Relaxed surfaces of Hf4SiN3 (P63/mmc)

Miller indices refer to the conventional cell with roughly a = 3.2 Å, c = 23.8 Å. A slab's termination, or an adsorbate's site, needn't be the most stable one. Unless it was free, the lattice is the bulk crystal's, which may come from another functional.

A (10-10) slab (32 Hf, 24 N and 8 Si atoms), relaxed in r2SCAN with the first 48 atoms held:
64
Lattice="3.202 0 0 0 23.7538 0 0 0 30.7136" pbc="T T F"
N 0 0 11.197
N 0 11.877 11.197
Hf 0 15.775 11.197
Hf 0 19.855 11.197
Hf 1.601 1.341 12.122
Hf 1.601 10.536 12.122
N 1.601 14.464 12.122
N 1.601 21.167 12.122
N 0 2.587 13.046
N 0 9.29 13.046
Hf 0 13.218 13.046
Si 0 17.815 13.046
Hf 0 22.412 13.046
N 1.601 0 13.97
Hf 1.601 3.899 13.97
Hf 1.601 7.978 13.97
N 1.601 11.877 13.97
Hf 1.601 15.775 13.97
Hf 1.601 19.855 13.97
Hf 0 1.341 14.895
Si 0 5.938 14.895
Hf 0 10.536 14.895
N 0 14.464 14.895
N 0 21.167 14.895
N 1.601 2.587 15.819
N 1.601 9.29 15.819
Hf 1.601 13.218 15.819
Si 1.601 17.815 15.819
Hf 1.601 22.412 15.819
N 0 0 16.743
Hf 0 3.899 16.743
Hf 0 7.978 16.743
N 0 11.877 16.743
Hf 0 15.775 16.743
Hf 0 19.855 16.743
Hf 1.601 1.341 17.668
Si 1.601 5.938 17.668
Hf 1.601 10.536 17.668
N 1.601 14.464 17.668
N 1.601 21.167 17.668
N 0 2.587 18.592
N 0 9.29 18.592
Hf 0 13.218 18.592
Hf 0 22.412 18.592
N 1.601 0 19.516
Hf 1.601 3.899 19.516
Hf 1.601 7.978 19.516
N 1.601 11.877 19.516
Si 0 17.815 7.754
Hf 1.601 15.742 8.554
Hf 1.601 19.889 8.554
N 0 14.371 9.282
N 0 21.26 9.282
Si 1.601 17.815 10.221
Hf 1.601 13.257 10.355
Hf 1.601 22.373 10.355
Hf 0 1.38 20.358
Hf 0 10.497 20.358
Si 0 5.938 20.492
N 1.601 2.494 21.431
N 1.601 9.383 21.431
Hf 0 3.865 22.159
Hf 0 8.012 22.159
Si 1.601 5.938 22.96

A (10-10) slab (32 Hf, 24 N and 8 Si atoms), relaxed in r2SCAN with the first 32 atoms held:
64
Lattice="3.202 0 0 0 23.7538 0 0 0 30.7136" pbc="T T F"
Si 0 17.815 6.504
Hf 1.601 15.742 7.304
Hf 1.601 19.889 7.304
N 0 14.371 8.032
N 0 21.26 8.032
Si 1.601 17.815 8.971
Hf 1.601 13.257 9.105
Hf 1.601 22.373 9.105
N 0 0 9.947
N 0 11.877 9.947
Hf 0 15.775 9.947
Hf 0 19.855 9.947
Hf 1.601 1.341 10.872
Hf 1.601 10.536 10.872
N 1.601 14.464 10.872
N 1.601 21.167 10.872
N 0 2.587 11.796
N 0 9.29 11.796
Hf 0 13.218 11.796
Si 0 17.815 11.796
Hf 0 22.412 11.796
N 1.601 0 12.72
Hf 1.601 3.899 12.72
Hf 1.601 7.978 12.72
N 1.601 11.877 12.72
Hf 1.601 15.775 12.72
Hf 1.601 19.855 12.72
Hf 0 1.341 13.645
Si 0 5.938 13.645
Hf 0 10.536 13.645
N 0 14.464 13.645
N 0 21.167 13.645
N 1.601 2.687 14.475
N 1.601 9.19 14.475
Hf 1.601 13.175 14.535
Hf 1.601 22.456 14.535
Si 1.601 17.815 14.871
N 0 0 15.529
Hf 0 3.931 15.526
Hf 0 7.946 15.526
N 0 11.877 15.529
Hf 0 15.674 15.508
Hf 0 19.956 15.508
Hf 1.601 1.406 16.334
Hf 1.601 10.471 16.334
Si 1.601 5.938 16.414
N 1.601 14.427 16.482
N 1.601 21.203 16.482
Hf 0 13.089 17.244
Hf 0 22.542 17.244
N 0 2.588 17.36
N 0 9.289 17.36
Hf 1.601 3.921 18.247
Hf 1.601 7.956 18.247
N 1.601 0.006 18.255
N 1.601 11.871 18.255
Hf 0 1.394 19.092
Hf 0 10.483 19.092
Si 0 5.938 19.244
N 1.601 2.503 20.162
N 1.601 9.373 20.162
Hf 0 3.867 20.901
Hf 0 8.01 20.901
Si 1.601 5.938 21.702

A (10-10) slab with H added as an adsorbate (1 H, 64 Hf, 48 N and 16 Si atoms), relaxed in r2SCAN with the first 64 atoms held:
129
Lattice="6.4039 0 0 0 23.7538 0 0 0 30.7136" pbc="T T F"
Si 0 17.815 6.504
Si 3.202 17.815 6.504
Hf 1.601 15.742 7.304
Hf 4.803 15.742 7.304
Hf 1.601 19.889 7.304
Hf 4.803 19.889 7.304
N 0 14.371 8.032
N 3.202 14.371 8.032
N 0 21.26 8.032
N 3.202 21.26 8.032
Si 1.601 17.815 8.971
Si 4.803 17.815 8.971
Hf 1.601 13.257 9.105
Hf 4.803 13.257 9.105
Hf 1.601 22.373 9.105
Hf 4.803 22.373 9.105
N 0 0 9.947
N 3.202 0 9.947
N 0 11.877 9.947
N 3.202 11.877 9.947
Hf 0 15.775 9.947
Hf 3.202 15.775 9.947
Hf 0 19.855 9.947
Hf 3.202 19.855 9.947
Hf 1.601 1.341 10.872
Hf 4.803 1.341 10.872
Hf 1.601 10.536 10.872
Hf 4.803 10.536 10.872
N 1.601 14.464 10.872
N 4.803 14.464 10.872
N 1.601 21.167 10.872
N 4.803 21.167 10.872
N 0 2.587 11.796
N 3.202 2.587 11.796
N 0 9.29 11.796
N 3.202 9.29 11.796
Hf 0 13.218 11.796
Hf 3.202 13.218 11.796
Si 0 17.815 11.796
Si 3.202 17.815 11.796
Hf 0 22.412 11.796
Hf 3.202 22.412 11.796
N 1.601 0 12.72
N 4.803 0 12.72
Hf 1.601 3.899 12.72
Hf 4.803 3.899 12.72
Hf 1.601 7.978 12.72
Hf 4.803 7.978 12.72
N 1.601 11.877 12.72
N 4.803 11.877 12.72
Hf 1.601 15.775 12.72
Hf 4.803 15.775 12.72
Hf 1.601 19.855 12.72
Hf 4.803 19.855 12.72
Hf 0 1.341 13.645
Hf 3.202 1.341 13.645
Si 0 5.938 13.645
Si 3.202 5.938 13.645
Hf 0 10.536 13.645
Hf 3.202 10.536 13.645
N 0 14.464 13.645
N 3.202 14.464 13.645
N 0 21.167 13.645
N 3.202 21.167 13.645
N 1.601 2.676 14.479
N 4.803 2.676 14.472
N 1.601 9.201 14.479
N 4.803 9.201 14.472
Hf 1.601 13.179 14.535
Hf 4.803 13.176 14.537
Hf 1.601 22.452 14.535
Hf 4.803 22.454 14.537
Si 1.601 17.815 14.856
Si 4.803 17.815 14.863
N 0 -0.001 15.527
N 3.202 -0.001 15.527
Hf 0 3.922 15.513
Hf 3.202 3.922 15.513
Hf 0 7.955 15.513
Hf 3.202 7.955 15.513
N 0 11.878 15.527
N 3.202 11.878 15.527
Hf 0 15.673 15.51
Hf 3.202 15.673 15.51
Hf 0 19.957 15.51
Hf 3.202 19.957 15.51
Hf 1.601 1.393 16.335
Hf 4.803 1.394 16.329
Hf 1.601 10.484 16.335
Hf 4.803 10.482 16.329
Si 1.601 5.938 16.433
Si 4.803 5.938 16.387
N 1.601 14.433 16.49
N 4.803 14.43 16.486
N 1.601 21.198 16.49
N 4.803 21.2 16.486
Hf 0 13.093 17.245
Hf 3.202 13.093 17.245
Hf 0 22.538 17.245
Hf 3.202 22.538 17.245
N 0.013 2.575 17.345
N 3.189 2.575 17.345
N 0.013 9.302 17.345
N 3.189 9.302 17.345
Hf 1.601 3.931 18.233
Hf 4.803 3.882 18.192
Hf 1.601 7.946 18.233
Hf 4.803 7.995 18.192
N 1.601 0.009 18.259
N 4.803 0.009 18.255
N 1.601 11.868 18.259
N 4.803 11.868 18.255
Hf 0.001 1.409 19.1
Hf 3.201 1.409 19.1
Si 3.286 5.938 19.136
Si 6.32 5.938 19.136
Hf 0.001 10.468 19.1
Hf 3.201 10.468 19.1
N 1.601 2.547 20.131
N 1.601 9.33 20.131
N 4.803 2.528 20.154
N 4.803 9.349 20.154
Hf 0.009 3.947 20.851
Hf 3.193 3.947 20.851
Hf 0.009 7.93 20.851
Hf 3.193 7.93 20.851
Si 4.803 5.938 21.647
Si 1.601 5.938 22.221
H 1.601 5.938 23.729

A (10-10) slab with H added as an adsorbate (1 H, 64 Hf, 48 N and 16 Si atoms), relaxed in r2SCAN with the first 64 atoms held:
129
Lattice="6.4039 0 0 0 23.7538 0 0 0 30.7136" pbc="T T F"
Si 0 17.815 6.504
Si 3.202 17.815 6.504
Hf 1.601 15.742 7.304
Hf 4.803 15.742 7.304
Hf 1.601 19.889 7.304
Hf 4.803 19.889 7.304
N 0 14.371 8.032
N 3.202 14.371 8.032
N 0 21.26 8.032
N 3.202 21.26 8.032
Si 1.601 17.815 8.971
Si 4.803 17.815 8.971
Hf 1.601 13.257 9.105
Hf 4.803 13.257 9.105
Hf 1.601 22.373 9.105
Hf 4.803 22.373 9.105
N 0 0 9.947
N 3.202 0 9.947
N 0 11.877 9.947
N 3.202 11.877 9.947
Hf 0 15.775 9.947
Hf 3.202 15.775 9.947
Hf 0 19.855 9.947
Hf 3.202 19.855 9.947
Hf 1.601 1.341 10.872
Hf 4.803 1.341 10.872
Hf 1.601 10.536 10.872
Hf 4.803 10.536 10.872
N 1.601 14.464 10.872
N 4.803 14.464 10.872
N 1.601 21.167 10.872
N 4.803 21.167 10.872
N 0 2.587 11.796
N 3.202 2.587 11.796
N 0 9.29 11.796
N 3.202 9.29 11.796
Hf 0 13.218 11.796
Hf 3.202 13.218 11.796
Si 0 17.815 11.796
Si 3.202 17.815 11.796
Hf 0 22.412 11.796
Hf 3.202 22.412 11.796
N 1.601 0 12.72
N 4.803 0 12.72
Hf 1.601 3.899 12.72
Hf 4.803 3.899 12.72
Hf 1.601 7.978 12.72
Hf 4.803 7.978 12.72
N 1.601 11.877 12.72
N 4.803 11.877 12.72
Hf 1.601 15.775 12.72
Hf 4.803 15.775 12.72
Hf 1.601 19.855 12.72
Hf 4.803 19.855 12.72
Hf 0 1.341 13.645
Hf 3.202 1.341 13.645
Si 0 5.938 13.645
Si 3.202 5.938 13.645
Hf 0 10.536 13.645
Hf 3.202 10.536 13.645
N 0 14.464 13.645
N 3.202 14.464 13.645
N 0 21.167 13.645
N 3.202 21.167 13.645
N 1.601 2.69 14.484
N 4.803 2.688 14.476
N 1.601 9.186 14.482
N 4.803 9.187 14.48
Hf 1.601 13.178 14.53
Hf 4.803 13.177 14.531
Hf 1.601 22.455 14.531
Hf 4.803 22.456 14.531
Si 1.601 17.816 14.848
Si 4.803 17.815 14.847
N -0.001 0.005 15.527
N 3.203 0.005 15.527
Hf 0.002 3.931 15.533
Hf 3.2 3.931 15.533
Hf 0.001 7.942 15.534
Hf 3.201 7.942 15.534
N 3.203 11.872 15.525
N 6.403 11.872 15.524
Hf 0 15.679 15.502
Hf 3.202 15.679 15.502
Hf 0 19.953 15.503
Hf 3.202 19.953 15.503
Hf 1.601 1.411 16.344
Hf 4.803 1.415 16.334
Hf 1.601 10.466 16.33
Hf 4.803 10.464 16.334
Si 1.601 5.937 16.422
Si 4.803 5.933 16.419
N 1.601 14.435 16.473
N 4.803 14.436 16.472
N 1.601 21.195 16.475
N 4.803 21.197 16.473
Hf 3.203 13.088 17.236
Hf 6.403 13.088 17.236
Hf 0.001 22.536 17.234
Hf 3.202 22.536 17.234
N 0.004 2.609 17.367
N 3.198 2.609 17.367
N 0.009 9.281 17.36
N 3.193 9.281 17.36
N 1.601 -0.001 18.234
N 1.601 11.879 18.235
N 4.803 11.883 18.237
N 4.803 23.744 18.248
Hf 4.803 3.923 18.263
Hf 1.601 3.951 18.298
Hf 1.601 7.911 18.285
Hf 4.803 7.941 18.258
Hf 3.207 1.382 19.073
Hf 6.4 1.382 19.072
Hf 0.001 10.499 19.079
Hf 3.201 10.498 19.079
Si 3.28 5.902 19.36
Si 6.325 5.902 19.363
N 1.602 2.465 20.059
N 4.803 2.485 20.198
N 1.601 9.404 20.158
N 4.802 9.416 20.165
Hf 3.219 8.075 20.892
Hf 6.386 8.08 20.893
Hf 0.06 3.736 21.037
Hf 3.143 3.741 21.036
Si 1.594 5.988 21.502
Si 4.811 5.907 21.679
H 1.603 3.295 22.36

A (10-10) slab (64 Hf, 48 N and 16 Si atoms), relaxed in r2SCAN with the first 64 atoms held:
128
Lattice="6.4039 0 0 0 23.7538 0 0 0 30.7136" pbc="T T F"
Si 0 17.815 6.504
Si 3.202 17.815 6.504
Hf 1.601 15.742 7.304
Hf 4.803 15.742 7.304
Hf 1.601 19.889 7.304
Hf 4.803 19.889 7.304
N 0 14.371 8.032
N 3.202 14.371 8.032
N 0 21.26 8.032
N 3.202 21.26 8.032
Si 1.601 17.815 8.971
Si 4.803 17.815 8.971
Hf 1.601 13.257 9.105
Hf 4.803 13.257 9.105
Hf 1.601 22.373 9.105
Hf 4.803 22.373 9.105
N 0 0 9.947
N 3.202 0 9.947
N 0 11.877 9.947
N 3.202 11.877 9.947
Hf 0 15.775 9.947
Hf 3.202 15.775 9.947
Hf 0 19.855 9.947
Hf 3.202 19.855 9.947
Hf 1.601 1.341 10.872
Hf 4.803 1.341 10.872
Hf 1.601 10.536 10.872
Hf 4.803 10.536 10.872
N 1.601 14.464 10.872
N 4.803 14.464 10.872
N 1.601 21.167 10.872
N 4.803 21.167 10.872
N 0 2.587 11.796
N 3.202 2.587 11.796
N 0 9.29 11.796
N 3.202 9.29 11.796
Hf 0 13.218 11.796
Hf 3.202 13.218 11.796
Si 0 17.815 11.796
Si 3.202 17.815 11.796
Hf 0 22.412 11.796
Hf 3.202 22.412 11.796
N 1.601 0 12.72
N 4.803 0 12.72
Hf 1.601 3.899 12.72
Hf 4.803 3.899 12.72
Hf 1.601 7.978 12.72
Hf 4.803 7.978 12.72
N 1.601 11.877 12.72
N 4.803 11.877 12.72
Hf 1.601 15.775 12.72
Hf 4.803 15.775 12.72
Hf 1.601 19.855 12.72
Hf 4.803 19.855 12.72
Hf 0 1.341 13.645
Hf 3.202 1.341 13.645
Si 0 5.938 13.645
Si 3.202 5.938 13.645
Hf 0 10.536 13.645
Hf 3.202 10.536 13.645
N 0 14.464 13.645
N 3.202 14.464 13.645
N 0 21.167 13.645
N 3.202 21.167 13.645
N 1.601 2.684 14.477
N 4.803 2.684 14.477
N 1.601 9.193 14.477
N 4.803 9.193 14.477
Hf 1.601 13.177 14.533
Hf 4.803 13.177 14.533
Hf 1.601 22.453 14.533
Hf 4.803 22.454 14.533
Si 1.601 17.815 14.858
Si 4.803 17.815 14.858
N 0 0 15.526
N 3.202 0 15.526
Hf 0 3.929 15.524
Hf 3.202 3.929 15.524
Hf 0 7.948 15.524
Hf 3.202 7.948 15.524
N 0 11.877 15.526
N 3.202 11.877 15.526
Hf 0 15.675 15.507
Hf 3.202 15.675 15.507
Hf 0 19.956 15.507
Hf 3.202 19.956 15.507
Hf 1.601 1.403 16.332
Hf 4.803 1.402 16.332
Hf 1.601 10.474 16.332
Hf 4.803 10.475 16.332
Si 1.601 5.938 16.413
Si 4.803 5.938 16.417
N 1.601 14.432 16.481
N 4.803 14.432 16.481
N 1.601 21.198 16.481
N 4.803 21.198 16.481
Hf 0 13.091 17.24
Hf 3.202 13.091 17.24
Hf 0 22.54 17.24
Hf 3.202 22.54 17.24
N -0.001 2.585 17.354
N 3.203 2.585 17.354
N -0.001 9.292 17.354
N 3.203 9.292 17.354
Hf 1.601 3.918 18.24
Hf 4.803 3.92 18.242
Hf 1.601 7.958 18.24
Hf 4.803 7.957 18.242
N 1.601 0.004 18.251
N 4.803 0.004 18.252
N 1.601 11.873 18.251
N 4.803 11.873 18.252
Hf 0 1.391 19.087
Hf 3.202 1.391 19.087
Hf 0 10.485 19.087
Hf 3.202 10.485 19.087
Si 0.001 5.938 19.234
Si 3.201 5.938 19.234
N 1.601 2.501 20.155
N 4.803 2.503 20.155
N 1.601 9.375 20.155
N 4.803 9.374 20.155
Hf 0 3.869 20.89
Hf 3.202 3.869 20.89
Hf 0 8.007 20.89
Hf 3.202 8.007 20.89
Si 1.601 5.938 21.68
Si 4.803 5.938 21.68

A (10-10) slab with OH added as an adsorbate (1 H, 64 Hf, 48 N, 1 O and 16 Si atoms), relaxed in r2SCAN with the first 64 atoms held:
130
Lattice="6.4039 0 0 0 23.7538 0 0 0 30.7136" pbc="T T F"
Si 0 17.815 6.504
Si 3.202 17.815 6.504
Hf 1.601 15.742 7.304
Hf 4.803 15.742 7.304
Hf 1.601 19.889 7.304
Hf 4.803 19.889 7.304
N 0 14.371 8.032
N 3.202 14.371 8.032
N 0 21.26 8.032
N 3.202 21.26 8.032
Si 1.601 17.815 8.971
Si 4.803 17.815 8.971
Hf 1.601 13.257 9.105
Hf 4.803 13.257 9.105
Hf 1.601 22.373 9.105
Hf 4.803 22.373 9.105
N 0 0 9.947
N 3.202 0 9.947
N 0 11.877 9.947
N 3.202 11.877 9.947
Hf 0 15.775 9.947
Hf 3.202 15.775 9.947
Hf 0 19.855 9.947
Hf 3.202 19.855 9.947
Hf 1.601 1.341 10.872
Hf 4.803 1.341 10.872
Hf 1.601 10.536 10.872
Hf 4.803 10.536 10.872
N 1.601 14.464 10.872
N 4.803 14.464 10.872
N 1.601 21.167 10.872
N 4.803 21.167 10.872
N 0 2.587 11.796
N 3.202 2.587 11.796
N 0 9.29 11.796
N 3.202 9.29 11.796
Hf 0 13.218 11.796
Hf 3.202 13.218 11.796
Si 0 17.815 11.796
Si 3.202 17.815 11.796
Hf 0 22.412 11.796
Hf 3.202 22.412 11.796
N 1.601 0 12.72
N 4.803 0 12.72
Hf 1.601 3.899 12.72
Hf 4.803 3.899 12.72
Hf 1.601 7.978 12.72
Hf 4.803 7.978 12.72
N 1.601 11.877 12.72
N 4.803 11.877 12.72
Hf 1.601 15.775 12.72
Hf 4.803 15.775 12.72
Hf 1.601 19.855 12.72
Hf 4.803 19.855 12.72
Hf 0 1.341 13.645
Hf 3.202 1.341 13.645
Si 0 5.938 13.645
Si 3.202 5.938 13.645
Hf 0 10.536 13.645
Hf 3.202 10.536 13.645
N 0 14.464 13.645
N 3.202 14.464 13.645
N 0 21.167 13.645
N 3.202 21.167 13.645
N 1.61 2.679 14.482
N 4.794 2.679 14.482
N 1.61 9.19 14.478
N 4.793 9.19 14.478
Hf 1.601 13.181 14.529
Hf 4.803 13.181 14.529
Hf 1.583 22.464 14.535
Hf 4.821 22.464 14.535
Si 1.595 17.812 14.843
Si 4.809 17.812 14.843
Hf 0 3.903 15.525
Hf 3.202 3.946 15.536
Hf 3.202 7.924 15.537
Hf 0 7.964 15.524
N 0 11.881 15.529
N 3.202 11.878 15.519
Hf 0 15.677 15.503
Hf 3.202 15.683 15.499
Hf 0 19.94 15.49
Hf 3.202 19.928 15.482
N 0 23.726 15.538
N 3.202 23.743 15.523
Hf 1.579 1.373 16.328
Hf 4.825 1.373 16.328
Hf 1.599 10.473 16.329
Hf 4.805 10.473 16.329
N 1.606 21.21 16.428
N 4.798 21.21 16.429
Si 1.547 5.935 16.451
Si 4.857 5.935 16.451
N 1.6 14.435 16.474
N 4.804 14.435 16.474
Hf 0 13.09 17.245
Hf 3.202 13.096 17.23
Hf 3.202 22.531 17.225
N 3.202 2.548 17.335
N 3.202 9.307 17.344
N 0 2.575 17.364
N 0 9.289 17.363
Hf 0 22.353 17.528
N 1.614 0.018 18.211
N 4.79 0.018 18.21
Hf 1.622 3.905 18.248
Hf 4.781 3.905 18.248
N 1.602 11.881 18.242
N 4.802 11.881 18.242
Hf 1.621 7.965 18.255
Hf 4.782 7.965 18.255
Hf 0 1.399 19.109
Hf 3.202 1.354 19.058
Si 0 5.935 19.063
Hf 0 10.471 19.106
Hf 3.202 10.521 19.062
O 0.001 21.259 19.153
Si 3.202 5.934 19.417
H 6.382 20.363 19.477
N 1.577 2.489 20.153
N 4.827 2.489 20.153
N 1.576 9.385 20.156
N 4.827 9.385 20.156
Hf 0 3.999 20.835
Hf 0 7.872 20.84
Hf 3.202 3.685 20.922
Hf 3.202 8.186 20.923
Si 1.908 5.935 21.69
Si 4.495 5.935 21.69

A (10-10) slab with H added as an adsorbate (1 H, 64 Hf, 48 N and 16 Si atoms), relaxed in r2SCAN with the first 64 atoms held:
129
Lattice="6.4039 0 0 0 23.7538 0 0 0 30.7136" pbc="T T F"
Si 0 17.815 6.504
Si 3.202 17.815 6.504
Hf 1.601 15.742 7.304
Hf 4.803 15.742 7.304
Hf 1.601 19.889 7.304
Hf 4.803 19.889 7.304
N 0 14.371 8.032
N 3.202 14.371 8.032
N 0 21.26 8.032
N 3.202 21.26 8.032
Si 1.601 17.815 8.971
Si 4.803 17.815 8.971
Hf 1.601 13.257 9.105
Hf 4.803 13.257 9.105
Hf 1.601 22.373 9.105
Hf 4.803 22.373 9.105
N 0 0 9.947
N 3.202 0 9.947
N 0 11.877 9.947
N 3.202 11.877 9.947
Hf 0 15.775 9.947
Hf 3.202 15.775 9.947
Hf 0 19.855 9.947
Hf 3.202 19.855 9.947
Hf 1.601 1.341 10.872
Hf 4.803 1.341 10.872
Hf 1.601 10.536 10.872
Hf 4.803 10.536 10.872
N 1.601 14.464 10.872
N 4.803 14.464 10.872
N 1.601 21.167 10.872
N 4.803 21.167 10.872
N 0 2.587 11.796
N 3.202 2.587 11.796
N 0 9.29 11.796
N 3.202 9.29 11.796
Hf 0 13.218 11.796
Hf 3.202 13.218 11.796
Si 0 17.815 11.796
Si 3.202 17.815 11.796
Hf 0 22.412 11.796
Hf 3.202 22.412 11.796
N 1.601 0 12.72
N 4.803 0 12.72
Hf 1.601 3.899 12.72
Hf 4.803 3.899 12.72
Hf 1.601 7.978 12.72
Hf 4.803 7.978 12.72
N 1.601 11.877 12.72
N 4.803 11.877 12.72
Hf 1.601 15.775 12.72
Hf 4.803 15.775 12.72
Hf 1.601 19.855 12.72
Hf 4.803 19.855 12.72
Hf 0 1.341 13.645
Hf 3.202 1.341 13.645
Si 0 5.938 13.645
Si 3.202 5.938 13.645
Hf 0 10.536 13.645
Hf 3.202 10.536 13.645
N 0 14.464 13.645
N 3.202 14.464 13.645
N 0 21.167 13.645
N 3.202 21.167 13.645
N 1.593 2.687 14.478
N 4.811 2.687 14.478
N 1.594 9.199 14.483
N 4.81 9.199 14.483
Hf 1.618 13.17 14.539
Hf 4.786 13.17 14.539
Hf 1.601 22.45 14.529
Hf 4.803 22.45 14.529
Si 1.605 17.82 14.838
Si 4.799 17.82 14.838
N 0 -0.001 15.519
Hf 3.202 3.916 15.525
Hf 0 3.952 15.536
Hf 0 7.935 15.535
Hf 3.202 7.973 15.525
N 0 11.892 15.525
N 3.202 11.885 15.509
Hf 0 15.699 15.484
Hf 3.202 15.692 15.502
Hf 0 19.948 15.5
Hf 3.202 19.952 15.502
N 3.202 23.75 15.529
Hf 1.603 1.403 16.329
Hf 4.801 1.403 16.329
Hf 1.621 10.509 16.329
Hf 4.783 10.509 16.329
N 1.598 14.431 16.44
N 4.806 14.431 16.44
Si 1.649 5.944 16.451
Si 4.755 5.944 16.451
N 1.602 21.195 16.474
N 4.802 21.195 16.474
Hf 0 13.112 17.236
Hf 0 22.534 17.23
Hf 3.202 22.541 17.244
N 0 2.569 17.344
N 0 9.331 17.335
N 3.202 2.587 17.361
N 3.202 9.308 17.363
Hf 3.202 13.234 17.453
Hf 1.581 7.979 18.247
Hf 4.823 7.979 18.247
N 1.589 11.868 18.212
N 4.815 11.868 18.212
N 1.6 23.75 18.241
N 4.804 23.75 18.241
Hf 1.581 3.912 18.253
Hf 4.823 3.912 18.253
H 3.202 14.282 19.031
Hf 0 1.356 19.063
Hf 3.202 1.406 19.106
Si 3.202 5.945 19.056
Hf 0 10.529 19.056
Hf 3.202 10.491 19.11
Si 0 5.947 19.409
N 1.625 2.494 20.154
N 4.779 2.494 20.154
N 1.625 9.394 20.151
N 4.778 9.394 20.151
Hf 3.202 4.006 20.835
Hf 3.202 7.885 20.83
Hf 0 3.696 20.919
Hf 0 8.195 20.918
Si 1.295 5.946 21.685
Si 5.109 5.946 21.685

A (10-10) slab with H added as an adsorbate (1 H, 64 Hf, 48 N and 16 Si atoms), relaxed in r2SCAN with the first 64 atoms held:
129
Lattice="6.4039 0 0 0 23.7538 0 0 0 30.7136" pbc="T T F"
Si 0 17.815 6.504
Si 3.202 17.815 6.504
Hf 1.601 15.742 7.304
Hf 4.803 15.742 7.304
Hf 1.601 19.889 7.304
Hf 4.803 19.889 7.304
N 0 14.371 8.032
N 3.202 14.371 8.032
N 0 21.26 8.032
N 3.202 21.26 8.032
Si 1.601 17.815 8.971
Si 4.803 17.815 8.971
Hf 1.601 13.257 9.105
Hf 4.803 13.257 9.105
Hf 1.601 22.373 9.105
Hf 4.803 22.373 9.105
N 0 0 9.947
N 3.202 0 9.947
N 0 11.877 9.947
N 3.202 11.877 9.947
Hf 0 15.775 9.947
Hf 3.202 15.775 9.947
Hf 0 19.855 9.947
Hf 3.202 19.855 9.947
Hf 1.601 1.341 10.872
Hf 4.803 1.341 10.872
Hf 1.601 10.536 10.872
Hf 4.803 10.536 10.872
N 1.601 14.464 10.872
N 4.803 14.464 10.872
N 1.601 21.167 10.872
N 4.803 21.167 10.872
N 0 2.587 11.796
N 3.202 2.587 11.796
N 0 9.29 11.796
N 3.202 9.29 11.796
Hf 0 13.218 11.796
Hf 3.202 13.218 11.796
Si 0 17.815 11.796
Si 3.202 17.815 11.796
Hf 0 22.412 11.796
Hf 3.202 22.412 11.796
N 1.601 0 12.72
N 4.803 0 12.72
Hf 1.601 3.899 12.72
Hf 4.803 3.899 12.72
Hf 1.601 7.978 12.72
Hf 4.803 7.978 12.72
N 1.601 11.877 12.72
N 4.803 11.877 12.72
Hf 1.601 15.775 12.72
Hf 4.803 15.775 12.72
Hf 1.601 19.855 12.72
Hf 4.803 19.855 12.72
Hf 0 1.341 13.645
Hf 3.202 1.341 13.645
Si 0 5.938 13.645
Si 3.202 5.938 13.645
Hf 0 10.536 13.645
Hf 3.202 10.536 13.645
N 0 14.464 13.645
N 3.202 14.464 13.645
N 0 21.167 13.645
N 3.202 21.167 13.645
N 1.595 2.69 14.481
N 4.812 2.688 14.477
N 1.593 9.185 14.481
N 4.812 9.187 14.478
Hf 1.601 13.179 14.529
Hf 4.801 13.177 14.53
Hf 1.602 22.455 14.53
Hf 4.803 22.456 14.53
Si 4.803 17.816 14.849
Si 1.599 17.816 14.85
N 0.001 0.005 15.522
N 3.204 0.004 15.531
Hf 0.004 3.947 15.538
Hf 3.204 3.915 15.527
Hf 0.001 7.929 15.542
Hf 3.202 7.958 15.53
N 3.201 11.876 15.529
N 6.4 11.874 15.521
Hf 3.2 15.68 15.503
Hf 6.402 15.68 15.501
Hf 0 19.954 15.503
Hf 3.203 19.953 15.505
Hf 1.604 1.411 16.341
Hf 4.805 1.414 16.334
Hf 1.599 10.468 16.328
Hf 4.795 10.466 16.332
Si 1.648 5.937 16.441
Si 4.773 5.933 16.445
N 1.6 14.434 16.473
N 4.798 14.434 16.472
N 1.604 21.197 16.477
N 4.804 21.198 16.474
Hf 3.198 13.088 17.241
Hf 6.399 13.093 17.228
Hf 0.003 22.534 17.229
Hf 3.205 22.539 17.24
N 0.007 2.602 17.357
N 3.2 2.609 17.37
N 0.003 9.292 17.352
N 3.186 9.274 17.369
N 1.606 0.004 18.233
N 1.593 11.879 18.235
N 4.797 11.881 18.236
N 4.808 23.746 18.25
Hf 1.588 3.944 18.288
Hf 4.822 3.912 18.265
Hf 1.574 7.917 18.283
Hf 4.813 7.949 18.262
Hf 0.007 1.368 19.053
Hf 3.217 1.41 19.096
Hf 3.191 10.471 19.101
Hf 6.397 10.52 19.056
Si 3.242 5.905 19.186
Si 6.272 5.905 19.493
N 1.626 2.481 20.049
N 4.795 2.511 20.19
N 1.62 9.391 20.156
N 4.757 9.395 20.153
Hf 3.214 7.904 20.867
Hf 6.381 8.208 20.924
Hf 3.164 3.934 20.981
Hf 0.087 3.623 21.068
Si 1.264 6.008 21.625
Si 5.161 5.927 21.803
H 1.716 3.338 22.34
